Relaxed structures: monolayer Bi2Te3 on Ti(0001)

The learned potential PET-MAD placed the sheet on the contact. DFT then relaxed the sheet and the contact's outer planes.

The sheet on a slab of the contact (Bi8Te12Ti45), relaxed in r2SCAN+rVV10:
65
Lattice="8.7441 0 0 -4.3721 7.5726 0 0 0 33.331" pbc="T T F"
Ti 0 0 7.081
Ti 2.915 0 7.081
Ti 5.829 0 7.081
Ti -1.457 2.524 7.081
Ti 1.457 2.524 7.081
Ti 4.372 2.524 7.081
Ti -2.915 5.048 7.081
Ti 0 5.048 7.081
Ti 2.915 5.048 7.081
Ti 0 1.683 9.243
Ti 2.915 1.683 9.243
Ti 5.829 1.683 9.243
Ti -1.457 4.207 9.243
Ti 1.457 4.207 9.243
Ti 4.372 4.207 9.243
Ti -2.915 6.731 9.243
Ti 0 6.731 9.243
Ti 2.915 6.731 9.243
Ti 0 0 11.63
Ti 2.915 0 11.63
Ti 5.829 0 11.63
Ti -1.457 2.524 11.63
Ti 1.457 2.524 11.63
Ti 4.372 2.524 11.63
Ti -2.915 5.048 11.63
Ti 0 5.048 11.63
Ti 2.915 5.048 11.63
Ti 0 1.683 13.957
Ti 2.915 1.683 13.957
Ti 5.829 1.683 13.957
Ti -1.457 4.207 13.957
Ti 1.457 4.207 13.957
Ti 4.372 4.207 13.957
Ti -2.915 6.731 13.957
Ti 0 6.731 13.957
Ti 2.915 6.731 13.957
Ti 5.825 0.096 16.109
Ti 4.434 2.489 16.111
Ti 7.208 2.483 16.109
Ti 2.943 0.01 16.247
Ti 8.722 0.002 16.237
Ti 0.021 5.039 16.221
Ti 1.454 2.519 16.279
Ti 5.828 5.02 16.261
Ti 2.917 5.057 16.253
Te 3.214 3.238 18.434
Te -0.317 3.257 18.399
Te 1.423 6.222 18.387
Bi 5.829 1.678 18.587
Te -2.867 6.755 18.584
Bi 1.527 1.691 20.664
Bi 3.714 5.473 20.685
Bi -0.539 5.395 20.778
Te 3.838 0.426 22.288
Te 5.957 4.097 22.291
Te 8.067 0.439 22.411
Te 1.837 4.044 22.731
Bi -2.738 6.682 24.241
Bi 3.923 2.837 24.621
Bi -0.597 2.83 24.769
Bi 1.667 6.742 24.758
Te 1.709 1.561 26.172
Te 3.915 5.388 26.177
Te -0.646 5.47 26.224
Te 6.363 1.424 26.668
